Relaxed structures from a DFT study of Os on Rh's site at the 1/2⟨110⟩ edge dislocation in Rh (Fm-3m)

They can include metastable forms and reference structures, such as a clean host or a free molecule. Learned potentials proposed many of the starting structures, and made any amorphous part.

The defect in the dipole's cell (OsRh743), relaxed in PBEsol with the first 506 atoms held:
744
Lattice="41.6992 0 0 0.0692 26.1953 2.3156 0 0 9.2623" pbc="T T T"
Rh 16.78 1.034 0.742
Rh 36.153 1.019 0.745
Rh 14 1.176 0.719
Rh 38.925 1.153 0.724
Rh 0.006 1.285 0.7
Rh 11.214 1.309 0.691
Rh 2.791 1.379 0.671
Rh 5.601 1.407 0.656
Rh 8.422 1.389 0.664
Rh 22.491 7.32 0.716
Rh 25.157 7.276 0.715
Rh 27.825 7.275 0.715
Rh 30.493 7.317 0.715
Rh 19.832 7.403 0.717
Rh 33.156 7.396 0.716
Rh 17.188 7.516 0.725
Rh 35.806 7.503 0.72
Rh 38.43 7.634 0.739
Rh 19.55 0.901 0.766
Rh 33.389 0.894 0.767
Rh 14.578 7.658 0.751
Rh 12.017 7.824 0.811
Rh 41.007 7.792 0.788
Rh 1.848 7.905 0.868
Rh 4.384 7.889 0.949
Rh 9.481 7.899 0.9
Rh 6.939 7.875 0.963
Rh 7.033 3.547 1.344
Rh 12.718 3.399 1.441
Rh 1.308 3.503 1.411
Rh 9.903 3.521 1.391
Rh 4.162 3.551 1.354
Rh 23.738 2.932 1.529
Rh 26.478 2.904 1.532
Rh 29.216 2.93 1.529
Rh 20.998 3.008 1.517
Rh 31.953 3.004 1.519
Rh 18.252 3.119 1.499
Rh 34.696 3.109 1.502
Rh 37.447 3.234 1.481
Rh 15.493 3.253 1.474
Rh 40.213 3.371 1.452
Rh 18.597 9.649 1.496
Rh 34.407 9.638 1.492
Rh 15.987 9.783 1.515
Rh 37.022 9.764 1.509
Rh 13.395 9.936 1.548
Rh 39.62 9.91 1.537
Rh 0.509 10.043 1.577
Rh 3.093 10.103 1.615
Rh 5.663 10.103 1.632
Rh 8.229 10.099 1.623
Rh 10.809 10.058 1.59
Rh 13.569 16.535 1.557
Rh 39.457 16.518 1.558
Rh 0.388 16.619 1.567
Rh 10.941 16.633 1.568
Rh 3.026 16.684 1.574
Rh 5.665 16.708 1.577
Rh 8.304 16.691 1.575
Rh 5.607 5.671 1.94
Rh 2.731 5.662 2.002
Rh 8.459 5.662 1.965
Rh 11.401 5.601 2.108
Rh 16.992 5.339 2.244
Rh 35.967 5.327 2.25
Rh 14.24 5.472 2.208
Rh 38.702 5.452 2.223
Rh 41.498 5.583 2.156
Rh 7.062 25.436 2.25
Rh 22.426 5.138 2.272
Rh 25.132 5.09 2.277
Rh 27.836 5.09 2.277
Rh 30.541 5.136 2.273
Rh 19.714 5.225 2.262
Rh 33.25 5.219 2.264
Rh 17.351 11.916 2.278
Rh 35.662 11.901 2.276
Rh 38.263 12.043 2.299
Rh 14.754 12.065 2.305
Rh 12.157 12.201 2.336
Rh 40.862 12.181 2.328
Rh 14.976 18.669 2.328
Rh 38.056 18.652 2.33
Rh 1.667 18.846 2.336
Rh 12.33 18.779 2.334
Rh 40.704 18.763 2.335
Rh 4.334 18.893 2.336
Rh 7.002 18.897 2.336
Rh 9.669 18.858 2.336
Rh 18.145 25.012 2.33
Rh 34.92 25 2.33
Rh 37.693 25.135 2.309
Rh 15.367 25.154 2.306
Rh 12.598 25.284 2.283
Rh 40.458 25.262 2.287
Rh 1.52 25.368 2.266
Rh 4.286 25.429 2.251
Rh 9.834 25.385 2.261
Rh 1.765 12.274 2.36
Rh 4.365 12.309 2.383
Rh 6.959 12.308 2.386
Rh 9.555 12.281 2.368
Rh 15.391 1.105 3.046
Rh 37.538 1.086 3.05
Rh 12.607 1.247 3.021
Rh 40.314 1.221 3.028
Rh 1.398 1.339 3
Rh 4.191 1.401 2.976
Rh 7.014 1.404 2.972
Rh 9.82 1.358 2.991
Rh 23.824 7.293 3.031
Rh 26.491 7.27 3.03
Rh 29.16 7.291 3.031
Rh 21.16 7.357 3.032
Rh 31.826 7.352 3.031
Rh 34.484 7.447 3.033
Rh 18.507 7.456 3.035
Rh 15.878 7.583 3.05
Rh 37.122 7.566 3.042
Rh 18.166 0.966 3.069
Rh 34.77 0.955 3.071
Rh 13.291 7.742 3.093
Rh 39.725 7.71 3.074
Rh 0.58 7.864 3.14
Rh 16.117 14.2 3.079
Rh 36.904 14.182 3.078
Rh 13.514 14.338 3.102
Rh 39.507 14.319 3.099
Rh 0.423 14.427 3.116
Rh 10.9 14.44 3.12
Rh 3.044 14.491 3.131
Rh 5.663 14.512 3.139
Rh 8.281 14.496 3.134
Rh 13.798 20.905 3.111
Rh 39.245 20.887 3.111
Rh 0.26 20.987 3.099
Rh 11.084 21.003 3.098
Rh 2.967 21.057 3.092
Rh 5.671 21.086 3.089
Rh 8.376 21.067 3.091
Rh 3.115 7.908 3.229
Rh 10.748 7.88 3.169
Rh 5.66 7.875 3.282
Rh 8.213 7.888 3.255
Rh 2.727 3.541 3.696
Rh 5.598 3.55 3.658
Rh 8.47 3.543 3.677
Rh 11.318 3.47 3.736
Rh 25.108 2.911 3.847
Rh 27.847 2.91 3.847
Rh 22.369 2.965 3.84
Rh 30.584 2.962 3.841
Rh 19.627 3.06 3.824
Rh 33.324 3.054 3.827
Rh 16.875 3.184 3.803
Rh 36.07 3.17 3.808
Rh 14.108 3.325 3.774
Rh 38.828 3.302 3.783
Rh 41.604 3.441 3.75
Rh 19.909 9.594 3.805
Rh 33.093 9.586 3.803
Rh 17.29 9.713 3.82
Rh 35.717 9.698 3.815
Rh 38.323 9.835 3.837
Rh 14.689 9.859 3.846
Rh 1.567 23.199 3.843
Rh 9.782 23.215 3.841
Rh 4.304 23.256 3.836
Rh 7.043 23.263 3.835
Rh 12.102 10.006 3.884
Rh 40.914 9.983 3.872
Rh 1.802 10.084 3.913
Rh 4.38 10.106 3.942
Rh 6.945 10.101 3.946
Rh 9.517 10.087 3.924
Rh 14.877 16.474 3.865
Rh 38.149 16.457 3.866
Rh 12.256 16.589 3.879
Rh 40.77 16.573 3.879
Rh 1.706 16.656 3.886
Rh 4.346 16.701 3.892
Rh 6.985 16.704 3.892
Rh 9.623 16.667 3.887
Rh 15.274 23.003 3.876
Rh 37.778 22.985 3.877
Rh 12.524 23.124 3.856
Rh 40.526 23.104 3.858
Rh 9.921 5.642 4.338
Rh 4.181 5.672 4.271
Rh 7.027 5.668 4.258
Rh 1.252 5.631 4.398
Rh 15.623 5.404 4.545
Rh 12.839 5.542 4.488
Rh 40.089 5.519 4.515
Rh 23.779 5.109 4.591
Rh 26.484 5.084 4.593
Rh 29.188 5.107 4.591
Rh 21.071 5.178 4.583
Rh 31.895 5.173 4.585
Rh 18.355 5.279 4.57
Rh 34.607 5.27 4.573
Rh 37.33 5.388 4.554
Rh 16.052 11.989 4.606
Rh 36.964 11.971 4.602
Rh 13.456 12.138 4.636
Rh 39.562 12.115 4.629
Rh 13.655 18.728 4.648
Rh 39.378 18.711 4.65
Rh 16.755 25.083 4.633
Rh 36.308 25.068 4.635
Rh 13.981 25.221 4.61
Rh 39.076 25.2 4.614
Rh 0.14 25.319 4.592
Rh 11.216 25.34 4.587
Rh 2.901 25.405 4.573
Rh 5.673 25.44 4.565
Rh 8.449 25.417 4.569
Rh 0.464 12.235 4.659
Rh 10.856 12.248 4.668
Rh 3.066 12.298 4.689
Rh 5.662 12.311 4.703
Rh 8.256 12.3 4.695
Rh 0.334 18.808 4.651
Rh 11.001 18.823 4.651
Rh 3 18.874 4.652
Rh 5.669 18.9 4.652
Rh 8.336 18.883 4.652
Rh 0.006 1.285 5.331
Rh 11.214 1.309 5.322
Rh 2.791 1.379 5.302
Rh 5.601 1.407 5.287
Rh 8.422 1.389 5.295
Rh 22.491 7.32 5.347
Rh 25.157 7.276 5.346
Rh 27.825 7.275 5.346
Rh 30.493 7.317 5.347
Rh 19.832 7.403 5.348
Rh 33.156 7.396 5.347
Rh 19.55 0.901 5.397
Rh 33.389 0.894 5.398
Rh 16.78 1.034 5.373
Rh 36.153 1.019 5.376
Rh 14 1.176 5.35
Rh 38.925 1.153 5.355
Rh 17.188 7.516 5.356
Rh 35.806 7.503 5.351
Rh 38.43 7.634 5.37
Rh 14.578 7.658 5.382
Rh 12.017 7.824 5.443
Rh 41.007 7.792 5.419
Rh 14.817 14.272 5.407
Rh 38.204 14.253 5.405
Rh 12.208 14.394 5.427
Rh 40.813 14.378 5.423
Rh 1.733 14.465 5.44
Rh 9.59 14.474 5.443
Rh 15.16 20.847 5.436
Rh 37.885 20.829 5.435
Rh 40.603 20.94 5.42
Rh 1.614 21.026 5.41
Rh 9.729 21.04 5.409
Rh 12.44 20.958 5.419
Rh 4.32 21.077 5.406
Rh 7.023 21.083 5.405
Rh 1.848 7.905 5.5
Rh 9.481 7.899 5.531
Rh 4.354 14.506 5.452
Rh 6.972 14.509 5.454
Rh 4.384 7.889 5.58
Rh 6.939 7.875 5.594
Rh 1.308 3.503 6.042
Rh 7.033 3.547 5.975
Rh 9.903 3.521 6.022
Rh 4.162 3.551 5.985
Rh 20.998 3.008 6.148
Rh 18.252 3.119 6.13
Rh 34.696 3.109 6.133
Rh 37.447 3.234 6.112
Rh 15.493 3.252 6.105
Rh 12.718 3.399 6.072
Rh 40.213 3.371 6.083
Rh 18.597 9.649 6.127
Rh 34.407 9.638 6.123
Rh 15.987 9.783 6.147
Rh 37.022 9.764 6.14
Rh 5.673 23.266 6.15
Rh 23.738 2.932 6.16
Rh 26.478 2.904 6.163
Rh 29.216 2.93 6.161
Rh 31.953 3.004 6.15
Rh 13.395 9.936 6.179
Rh 39.62 9.91 6.169
Rh 0.509 10.043 6.208
Rh 3.093 10.103 6.246
Rh 10.809 10.058 6.221
Rh 13.569 16.535 6.188
Rh 39.457 16.518 6.189
Rh 0.388 16.619 6.198
Rh 10.941 16.633 6.199
Rh 3.026 16.684 6.205
Rh 5.665 16.708 6.208
Rh 8.304 16.691 6.206
Rh 16.654 22.935 6.205
Rh 36.4 22.92 6.205
Rh 39.153 23.047 6.183
Rh 13.897 23.066 6.181
Rh 0.198 23.155 6.166
Rh 2.935 23.233 6.154
Rh 8.413 23.245 6.153
Rh 11.152 23.174 6.163
Rh 5.663 10.103 6.263
Rh 8.229 10.099 6.254
Rh 2.731 5.662 6.633
Rh 5.607 5.671 6.571
Rh 8.459 5.662 6.597
Rh 11.401 5.601 6.739
Rh 14.24 5.472 6.839
Rh 41.498 5.583 6.787
Rh 22.426 5.138 6.903
Rh 25.132 5.09 6.908
Rh 27.836 5.09 6.908
Rh 30.541 5.136 6.904
Rh 19.714 5.225 6.893
Rh 33.25 5.219 6.895
Rh 16.992 5.339 6.875
Rh 35.967 5.327 6.881
Rh 38.702 5.452 6.854
Rh 17.351 11.916 6.909
Rh 35.662 11.901 6.907
Rh 38.263 12.043 6.93
Rh 14.754 12.065 6.936
Rh 37.693 25.135 6.94
Rh 15.367 25.154 6.937
Rh 12.598 25.284 6.914
Rh 40.458 25.262 6.919
Rh 1.52 25.368 6.897
Rh 4.286 25.429 6.883
Rh 7.062 25.436 6.881
Rh 9.834 25.385 6.892
Rh 12.157 12.201 6.967
Rh 40.862 12.181 6.959
Rh 1.765 12.274 6.991
Rh 4.365 12.309 7.014
Rh 6.959 12.308 7.017
Rh 9.555 12.281 6.999
Rh 14.976 18.669 6.959
Rh 38.056 18.652 6.961
Rh 1.667 18.846 6.967
Rh 12.33 18.779 6.965
Rh 40.704 18.763 6.967
Rh 4.334 18.893 6.967
Rh 7.002 18.897 6.967
Rh 9.669 18.858 6.967
Rh 18.145 25.012 6.961
Rh 34.92 25 6.961
Rh 1.398 1.339 7.631
Rh 4.191 1.401 7.607
Rh 7.014 1.404 7.603
Rh 9.82 1.358 7.622
Rh 18.166 0.966 7.7
Rh 34.77 0.955 7.702
Rh 15.391 1.105 7.677
Rh 37.538 1.086 7.681
Rh 12.607 1.247 7.652
Rh 40.314 1.221 7.659
Rh 23.824 7.293 7.662
Rh 26.491 7.27 7.661
Rh 29.16 7.291 7.662
Rh 21.16 7.357 7.663
Rh 31.826 7.352 7.662
Rh 34.484 7.447 7.663
Rh 18.507 7.456 7.666
Rh 15.878 7.583 7.681
Rh 37.122 7.566 7.673
Rh 13.291 7.742 7.723
Rh 39.725 7.71 7.705
Rh 16.117 14.2 7.711
Rh 36.904 14.182 7.709
Rh 13.514 14.338 7.733
Rh 39.507 14.319 7.73
Rh 0.423 14.427 7.747
Rh 13.798 20.905 7.742
Rh 39.245 20.887 7.742
Rh 0.26 20.987 7.73
Rh 11.084 21.003 7.729
Rh 2.967 21.057 7.723
Rh 5.671 21.086 7.721
Rh 8.376 21.067 7.722
Rh 0.58 7.864 7.771
Rh 10.748 7.88 7.8
Rh 10.9 14.44 7.751
Rh 3.044 14.491 7.762
Rh 5.663 14.512 7.77
Rh 8.281 14.496 7.765
Rh 3.115 7.909 7.86
Rh 5.66 7.875 7.913
Rh 8.213 7.888 7.885
Rh 2.727 3.541 8.327
Rh 5.598 3.55 8.288
Rh 8.47 3.543 8.308
Rh 16.874 3.183 8.434
Rh 36.07 3.17 8.439
Rh 14.108 3.325 8.405
Rh 38.828 3.302 8.414
Rh 41.604 3.441 8.381
Rh 11.318 3.469 8.366
Rh 19.909 9.594 8.436
Rh 33.093 9.586 8.434
Rh 35.717 9.698 8.446
Rh 25.108 2.911 8.478
Rh 27.847 2.91 8.478
Rh 22.369 2.965 8.471
Rh 30.584 2.962 8.472
Rh 19.627 3.06 8.455
Rh 33.324 3.054 8.457
Rh 17.29 9.713 8.451
Rh 38.323 9.835 8.468
Rh 14.689 9.859 8.477
Rh 12.102 10.006 8.515
Rh 40.914 9.983 8.503
Rh 1.802 10.084 8.544
Rh 14.877 16.474 8.496
Rh 38.149 16.457 8.497
Rh 12.256 16.589 8.51
Rh 40.77 16.573 8.51
Rh 1.706 16.656 8.517
Rh 4.346 16.701 8.523
Rh 6.985 16.704 8.523
Rh 9.623 16.667 8.518
Rh 15.274 23.003 8.507
Rh 37.778 22.985 8.508
Rh 12.524 23.124 8.487
Rh 40.526 23.104 8.489
Rh 1.567 23.199 8.474
Rh 9.782 23.215 8.472
Rh 4.304 23.256 8.467
Rh 7.043 23.263 8.466
Rh 4.38 10.106 8.573
Rh 6.945 10.101 8.577
Rh 9.517 10.087 8.555
Rh 4.181 5.672 8.902
Rh 7.027 5.668 8.889
Rh 1.251 5.631 9.029
Rh 9.921 5.642 8.969
Rh 12.839 5.542 9.119
Rh 40.089 5.519 9.145
Rh 23.779 5.109 9.221
Rh 26.484 5.084 9.224
Rh 29.188 5.107 9.222
Rh 21.071 5.178 9.214
Rh 31.895 5.173 9.216
Rh 18.355 5.279 9.201
Rh 34.607 5.27 9.204
Rh 15.623 5.404 9.176
Rh 37.33 5.388 9.185
Rh 16.052 11.989 9.237
Rh 36.964 11.971 9.233
Rh 13.981 25.221 9.241
Rh 39.076 25.2 9.245
Rh 0.14 25.319 9.223
Rh 11.216 25.34 9.218
Rh 2.901 25.405 9.204
Rh 5.673 25.44 9.196
Rh 8.449 25.417 9.2
Rh 13.456 12.138 9.266
Rh 39.562 12.115 9.259
Rh 0.464 12.235 9.29
Rh 10.856 12.248 9.299
Rh 3.066 12.298 9.32
Rh 5.662 12.311 9.334
Rh 8.256 12.3 9.326
Rh 13.655 18.728 9.279
Rh 39.378 18.711 9.28
Rh 0.334 18.808 9.282
Rh 11.001 18.823 9.282
Rh 3 18.874 9.282
Rh 5.669 18.9 9.283
Rh 8.336 18.883 9.282
Rh 16.755 25.083 9.264
Rh 36.308 25.068 9.266
Rh 14.817 14.272 10.038
Rh 38.204 14.253 10.035
Rh 1.614 21.026 10.041
Rh 9.729 21.04 10.04
Rh 12.44 20.958 10.05
Rh 4.32 21.078 10.036
Rh 7.023 21.083 10.036
Rh 12.208 14.394 10.057
Rh 40.813 14.378 10.054
Rh 1.733 14.465 10.071
Rh 4.354 14.506 10.083
Rh 6.972 14.509 10.085
Rh 9.59 14.474 10.074
Rh 15.16 20.847 10.066
Rh 37.885 20.829 10.066
Rh 40.603 20.94 10.051
Rh 16.654 22.935 10.836
Rh 36.4 22.92 10.836
Rh 39.153 23.047 10.813
Rh 13.897 23.066 10.812
Rh 0.198 23.155 10.796
Rh 2.935 23.233 10.785
Rh 8.413 23.245 10.784
Rh 11.152 23.174 10.794
Rh 5.673 23.266 10.781
Rh 25.085 0.738 0.802
Rh 27.861 0.737 0.802
Rh 22.314 0.795 0.789
Rh 30.629 0.792 0.789
Rh 23.938 16.073 1.43
Rh 29.083 16.066 1.432
Rh 21.224 9.548 1.484
Rh 23.86 9.485 1.476
Rh 26.498 9.465 1.473
Rh 29.137 9.482 1.476
Rh 31.776 9.541 1.483
Rh 21.36 16.124 1.463
Rh 31.663 16.116 1.465
Rh 34.25 16.241 1.508
Rh 18.774 16.252 1.506
Rh 16.18 16.405 1.538
Rh 36.846 16.389 1.539
Rh 25.234 18.306 2.077
Rh 27.793 18.298 2.081
Rh 22.576 11.705 2.24
Rh 25.195 11.667 2.227
Rh 27.812 11.665 2.227
Rh 30.432 11.699 2.24
Rh 22.691 18.274 2.16
Rh 30.334 18.263 2.168
Rh 20.155 18.365 2.247
Rh 19.959 11.789 2.257
Rh 33.052 11.779 2.256
Rh 32.871 18.358 2.253
Rh 17.589 18.531 2.305
Rh 35.441 18.518 2.308
Rh 23.719 24.789 2.388
Rh 26.539 24.762 2.397
Rh 29.355 24.786 2.386
Rh 20.93 24.877 2.358
Rh 32.14 24.871 2.357
Rh 21.312 13.932 3.016
Rh 23.914 13.878 2.986
Rh 26.507 13.861 2.978
Rh 29.101 13.872 2.987
Rh 31.705 13.924 3.016
Rh 18.713 14.049 3.049
Rh 34.306 14.038 3.049
Rh 26.473 0.731 3.119
Rh 20.932 0.843 3.094
Rh 23.698 0.76 3.113
Rh 29.246 0.758 3.113
Rh 32.009 0.839 3.094
Rh 16.527 20.784 3.133
Rh 36.52 20.767 3.131
Rh 19.304 20.645 3.186
Rh 33.751 20.635 3.179
Rh 22.207 20.538 3.333
Rh 30.866 20.53 3.316
Rh 25.103 20.503 3.427
Rh 27.96 20.499 3.422
Rh 25.228 16.076 3.73
Rh 27.793 16.071 3.731
Rh 22.541 9.51 3.795
Rh 25.179 9.469 3.789
Rh 27.818 9.467 3.789
Rh 30.457 9.506 3.794
Rh 22.653 16.091 3.759
Rh 30.369 16.082 3.761
Rh 20.068 16.179 3.802
Rh 32.956 16.171 3.804
Rh 17.479 16.331 3.84
Rh 35.546 16.317 3.841
Rh 20.825 22.717 3.944
Rh 32.238 22.713 3.941
Rh 18.039 22.863 3.904
Rh 35.018 22.852 3.903
Rh 23.667 22.633 4.003
Rh 26.536 22.622 4.024
Rh 29.405 22.627 3.998
Rh 23.954 18.282 4.433
Rh 26.514 18.3 4.392
Rh 29.071 18.27 4.44
Rh 23.885 11.68 4.548
Rh 26.503 11.657 4.542
Rh 29.122 11.676 4.548
Rh 21.423 18.301 4.523
Rh 31.602 18.293 4.53
Rh 21.266 11.74 4.563
Rh 31.743 11.733 4.563
Rh 18.653 11.848 4.582
Rh 34.359 11.836 4.581
Rh 18.879 18.449 4.596
Rh 34.149 18.44 4.601
Rh 16.287 18.604 4.635
Rh 36.744 18.589 4.637
Rh 22.325 24.824 4.69
Rh 25.127 24.771 4.709
Rh 27.95 24.768 4.708
Rh 30.748 24.82 4.688
Rh 19.538 24.941 4.658
Rh 33.53 24.933 4.658
Rh 22.613 13.897 5.315
Rh 25.21 13.865 5.295
Rh 27.804 13.862 5.295
Rh 30.403 13.89 5.316
Rh 20.012 13.983 5.348
Rh 33.006 13.974 5.349
Rh 25.084 0.739 5.433
Rh 27.862 0.738 5.433
Rh 22.314 0.795 5.42
Rh 30.628 0.792 5.42
Rh 17.415 14.124 5.38
Rh 35.605 14.109 5.379
Rh 32.333 20.573 5.546
Rh 17.907 20.715 5.469
Rh 35.144 20.702 5.465
Rh 20.731 20.582 5.559
Rh 23.682 20.51 5.717
Rh 26.531 20.502 5.74
Rh 29.386 20.503 5.708
Rh 26.51 16.064 6.035
Rh 21.225 9.549 6.116
Rh 23.86 9.484 6.108
Rh 26.498 9.465 6.104
Rh 29.137 9.481 6.107
Rh 31.775 9.543 6.115
Rh 21.361 16.123 6.096
Rh 23.941 16.072 6.058
Rh 29.08 16.065 6.059
Rh 31.662 16.114 6.098
Rh 34.25 16.241 6.139
Rh 18.775 16.252 6.137
Rh 16.181 16.405 6.169
Rh 36.845 16.389 6.17
Rh 19.428 22.79 6.238
Rh 33.632 22.781 6.236
Rh 25.107 22.624 6.339
Rh 27.966 22.62 6.337
Rh 22.239 22.659 6.288
Rh 30.828 22.654 6.283
Rh 25.237 18.285 6.727
Rh 27.79 18.277 6.73
Rh 22.692 18.272 6.791
Rh 30.334 18.261 6.799
Rh 22.575 11.703 6.87
Rh 25.195 11.667 6.86
Rh 27.811 11.665 6.86
Rh 30.433 11.697 6.871
Rh 19.958 11.788 6.888
Rh 33.053 11.779 6.888
Rh 20.156 18.364 6.879
Rh 32.87 18.357 6.885
Rh 17.59 18.531 6.935
Rh 35.44 18.518 6.938
Rh 23.722 24.788 7.017
Rh 26.539 24.766 7.029
Rh 29.353 24.784 7.016
Rh 20.932 24.876 6.989
Rh 32.139 24.87 6.988
Rh 21.312 13.932 7.647
Rh 23.91 13.869 7.616
Rh 26.507 13.872 7.609
Rh 29.105 13.864 7.617
Rh 31.705 13.924 7.648
Rh 20.932 0.843 7.724
Rh 23.698 0.76 7.744
Rh 29.246 0.758 7.744
Rh 32.009 0.838 7.725
Rh 18.713 14.049 7.68
Rh 34.306 14.038 7.68
Rh 26.473 0.731 7.75
Rh 19.304 20.645 7.817
Rh 33.752 20.634 7.81
Rh 16.528 20.784 7.764
Rh 36.52 20.767 7.763
Rh 30.866 20.529 7.943
Rh 22.207 20.536 7.959
Rh 25.124 20.486 8.062
Rh 27.937 20.481 8.059
Rh 22.542 9.511 8.427
Rh 25.18 9.47 8.421
Rh 27.817 9.469 8.421
Rh 30.457 9.507 8.427
Rh 22.654 16.088 8.39
Rh 25.232 16.1 8.365
Rh 27.789 16.094 8.365
Rh 30.369 16.079 8.392
Rh 20.067 16.179 8.432
Rh 32.956 16.17 8.434
Rh 17.479 16.33 8.47
Rh 35.546 16.316 8.472
Rh 18.039 22.864 8.536
Rh 35.018 22.852 8.535
Rh 23.673 22.629 8.636
Rh 29.399 22.623 8.631
Rh 20.826 22.717 8.573
Rh 32.237 22.712 8.57
Rh 26.536 22.632 8.658
Os 26.515 18.329 9.02
Rh 23.962 18.284 9.064
Rh 29.064 18.271 9.071
Rh 21.267 11.741 9.195
Rh 23.887 11.682 9.18
Rh 26.503 11.666 9.173
Rh 29.121 11.678 9.18
Rh 31.743 11.734 9.195
Rh 18.653 11.848 9.214
Rh 34.359 11.836 9.212
Rh 21.418 18.301 9.156
Rh 31.608 18.293 9.164
Rh 18.877 18.448 9.227
Rh 34.151 18.439 9.231
Rh 16.289 18.604 9.266
Rh 36.742 18.589 9.269
Rh 22.323 24.825 9.32
Rh 25.125 24.771 9.342
Rh 27.952 24.769 9.341
Rh 30.749 24.821 9.318
Rh 19.538 24.941 9.289
Rh 33.53 24.933 9.289
Rh 22.614 13.898 9.946
Rh 25.212 13.875 9.925
Rh 27.803 13.871 9.926
Rh 30.402 13.891 9.947
Rh 20.012 13.984 9.98
Rh 33.006 13.974 9.98
Rh 17.415 14.124 10.011
Rh 35.605 14.109 10.01
Rh 17.907 20.715 10.1
Rh 35.144 20.702 10.097
Rh 20.731 20.583 10.19
Rh 32.333 20.575 10.177
Rh 23.657 20.516 10.341
Rh 29.411 20.509 10.332
Rh 26.53 20.488 10.395
Rh 26.51 16.106 10.658
Rh 22.234 22.663 10.917
Rh 30.833 22.658 10.912
Rh 19.427 22.79 10.869
Rh 33.632 22.782 10.867
Rh 25.096 22.624 10.964
Rh 27.976 22.619 10.961
